Relaxed structures from a DFT study of these cases:
- an O vacancy near the interface of amorphous Al2O3 on amorphous In3GaZn2O8
- an O vacancy with added H near the interface of amorphous Al2O3 on amorphous In3GaZn2O8

They can include metastable forms and reference structures, such as a clean host or a free molecule. Learned potentials proposed many of the starting structures, and made any amorphous part.

A periodic cell (Al52Ga10In30O158Zn20), relaxed in r2SCAN:
270
Lattice="11 0 0 0 11 0 0 0 26.1985" pbc="T T T"
O 0.685 10.207 0.044
In 8.75 3.31 0.12
O 7.382 9.326 0.154
In 2.509 3.537 0.542
Zn 3.46 0.367 0.683
O 9.324 5.101 0.914
O 6.661 8.212 1.019
In 3.245 7.349 1.105
O 1.167 7.695 1.109
O 5.799 2.87 1.206
Ga 5.719 4.724 1.155
O 3.87 5.16 1.329
In 9.104 8.825 1.286
Zn 7.524 0.734 1.47
In 0.168 5.849 1.524
O 3.195 9.684 1.659
O 8.899 2.127 1.822
Zn 10.92 2.193 1.761
O 3.178 1.958 1.945
Zn 1.227 9.778 1.935
O 0.948 3.837 2.255
O 5.965 0.033 2.454
O 9.414 7.252 2.509
Zn 8.414 5.524 2.593
O 6.486 5.626 2.587
O 8.803 10.45 2.557
O 0.757 0.658 2.726
In 5.153 1.917 2.955
O 3.948 7.245 3.04
Zn 4.147 5.175 3.386
In 4.346 9.444 3.417
Ga 2.264 1.441 3.514
O 0.644 6.427 3.619
O 0.171 9.289 3.615
Zn 8.789 2.733 3.658
Ga 10.187 10.891 3.792
O 7.096 1.9 3.997
O 9.438 4.496 4.01
O 3.719 0.432 4.212
O 4.746 3.542 4.217
Ga 10.233 7.586 4.18
In 0.675 4.346 4.339
Zn 2.386 7.089 4.332
O 6.126 8.868 4.274
In 7.207 10.635 4.292
O 10 1.511 4.627
In 6.486 6.852 4.606
O 2.687 5.249 4.791
O 1.802 2.528 4.914
O 8.576 7.137 5.117
O 3.038 8.726 5.14
Zn 1.235 9.393 5.331
O 9.012 10.176 5.458
In 6.349 2.889 5.678
O 6.901 4.982 5.676
O 10.931 8.018 5.923
Zn 4.379 0.455 6.067
O 6.46 0.464 6.111
In 9.005 4.998 6.101
In 3.22 3.876 6.181
O 0.144 4.798 6.322
O 5.162 6.882 6.264
In 9.156 1.057 6.532
Zn 1.265 1.528 6.553
O 4.56 2.329 6.624
O 8.181 2.978 6.81
O 1.286 10.597 6.793
In 8.982 8.398 6.917
Zn 0.474 6.513 7.124
In 3.957 8.274 7.112
Zn 5.92 5.487 7.339
O 10.697 1.852 7.561
O 4.344 10.309 7.646
O 2.169 2.845 7.728
O 9.457 6.406 7.705
O 1.877 7.752 7.861
O 7.237 8.757 8.01
O 4.242 4.688 8.086
In 6.481 10.775 8.124
Ga 0.998 9.459 8.189
O 8.416 0.575 8.478
In 4.035 2.554 8.721
O 10.247 9.126 8.755
In 7.831 2.811 8.921
O 6.9 4.856 8.947
O 5.989 1.746 8.979
In 0.412 3.024 9.052
Zn 8.705 5.638 9.302
O 4.431 8.047 9.261
O 9.541 3.904 9.773
Zn 2.39 7.53 9.8
O 1.843 9.696 9.826
In 6.619 8.173 9.945
In 3.976 10.14 9.887
O 3.268 1.123 10.05
In 4.908 5.228 10.052
In 9.267 0.158 10.33
Ga 10.233 8.088 10.337
O 6.104 10.216 10.263
O 1.829 3.688 10.402
O 10.863 1.443 10.484
O 8.581 7.23 10.468
O 0.624 6.943 10.597
Zn 1.484 0.459 10.665
O 4.65 3.296 10.765
Zn 6.013 1.768 10.989
O 8.002 1.81 10.963
O 3.276 6.306 11.06
O 6.082 6.5 11.211
Ga 3.029 2.716 11.579
O 9.968 9.524 11.574
In 1.486 5.3 11.707
In 9.392 3.099 11.889
O 3.741 9.524 12.002
Zn 7.923 6.396 12.182
In 4.536 7.487 12.319
O 2.115 1.272 12.356
O 5.271 1.27 12.691
O 10.841 4.416 12.654
O 8.01 4.55 12.687
O 6.275 8.617 12.692
Zn 5.532 10.386 12.725
O 2.812 4.069 12.857
O 10.018 1.507 13.296
Ga 9.969 8.901 13.337
Ga 0.839 1.414 13.62
O 8.716 7.545 13.574
In 2.433 9.427 13.6
O 0.638 8.206 13.781
O 3.395 7.537 14.007
Ga 5.866 2.053 14.214
O 5.638 3.912 14.235
Al 7.46 4.21 14.315
Zn 3.803 4.523 14.335
Al 0.065 4.263 14.378
O 7.668 2.435 14.539
O 1.22 10.86 14.526
In 7.164 8.603 14.574
O 6.369 10.546 14.646
O 0.896 2.792 14.814
O 1.235 5.478 14.828
O 9.407 9.925 14.819
In 9.151 1.111 15.214
Al 0.796 7.131 15.179
O 9.527 4.466 15.275
O 7.285 5.652 15.432
O 3.133 9.48 15.664
Al 3.684 7.721 15.84
O 5.215 1.615 15.94
O 4.005 5.819 15.853
O 5.634 7.709 15.894
O 10.203 7.277 15.98
Al 8.953 5.995 16.053
Al 1.814 10.527 16.205
Al 6.142 0.123 16.27
O 2.945 3.555 16.278
Al 9.733 9.002 16.346
Al 5.716 5.873 16.38
Al 2.251 5.264 16.5
O 1.987 7.162 16.454
Al 1.211 2.634 16.589
O 8.05 8.495 16.638
O 7.826 0.418 16.796
O 2.063 1.121 16.844
O 10.358 2.03 16.773
Al 4.471 2.919 16.935
O 0.287 9.751 16.91
O 0.557 4.311 17.125
O 5.666 4.223 17.243
Al 9.752 3.633 17.331
O 5.504 9.919 17.38
Al 6.479 8.309 17.465
O 8.877 5.232 17.67
O 7.995 2.942 17.79
O 3.985 7.827 17.85
O 6.577 6.445 17.959
Al 7.21 4.499 18.113
O 2.582 10.269 18.227
Al 7.904 1.288 18.322
O 2.507 5.348 18.301
Al 4.102 9.479 18.333
O 4.154 2.052 18.425
Al 0.824 9.659 18.637
Al 2.509 1.135 18.677
O 1.396 2.578 18.723
Al 2.683 7.018 18.739
Al 1.125 4.41 18.999
O 1.294 8.03 19.114
O 6.448 0.696 19.182
O 10.143 3.526 19.2
O 6.773 8.608 19.229
O 10.119 9.156 19.215
O 9.292 0.94 19.372
O 0.77 0.241 19.539
Al 10.854 1.898 19.491
O 0.081 5.76 19.62
Al 7.185 6.883 19.651
Al 10.64 7.503 19.848
Al 5.013 1.623 19.922
O 7.432 4.782 19.882
Al 9.389 5.087 19.88
O 8.905 6.869 19.934
O 4.505 9.477 20.135
Al 9.47 10.406 20.239
Al 6.354 10.079 20.253
O 3.297 0.963 20.4
O 3.458 6.846 20.363
O 2.01 4.27 20.739
O 5.8 2.943 20.934
O 5.933 6.486 20.876
O 7.949 10.263 21.042
O 0.451 1.963 21.237
Al 4.78 7.848 21.181
Al 6.089 4.744 21.285
Al 0.962 0.246 21.437
O 5.523 0.45 21.396
Al 2.973 5.565 21.465
Al 3.767 10.598 21.482
O 0.055 7.599 21.568
O 2.092 9.854 21.55
O 9.64 4.813 21.663
O 10.416 10.467 21.707
O 6.108 8.841 21.922
Al 1.443 3.162 21.979
Al 6.391 1.796 22.215
O 4.381 4.786 22.299
Al 0.102 5.878 22.289
Al 1.666 8.196 22.328
O 1.862 6.368 22.541
O 3.647 8.126 22.59
Al 7.534 9.528 22.576
O 8.104 2.144 22.692
Al 8.666 3.882 22.792
O 7.077 4.769 22.836
O 2.806 2.501 22.928
O 0.682 4.192 23.118
O 3.871 10.95 23.313
O 8.966 8.877 23.351
Al 10.465 9.987 23.383
O 1.012 0.471 23.457
Al 4.158 3.476 23.503
O 5.571 2.396 23.649
O 6.976 10.925 23.619
O 0.74 8.803 23.822
Al 2.613 1.032 23.91
O 10.402 6.212 23.922
Al 8.265 1.068 24.181
Al 4.069 7.871 24.245
O 9.34 3.88 24.394
Al 6.644 5.559 24.376
Al 9.346 7.487 24.395
Al 5.312 10.783 24.361
O 9.748 0.21 24.493
Al 10.955 4.633 24.635
O 7.698 6.955 24.717
O 5.26 6.634 24.789
O 5.274 9.088 24.759
Al 0.395 0.756 25.336
O 4.081 3.509 25.259
O 2.737 7.959 25.346
Al 6.438 7.978 25.475
O 2.204 1.318 25.583
O 7.482 1.737 25.604
Al 5.685 2.488 25.604
Al 0.938 8.516 25.627
O 4.986 0.795 25.725
O 6.652 4.399 25.687
O 10.113 8.105 25.822
O 1.083 4.91 25.94
O 10.762 2.244 26.027
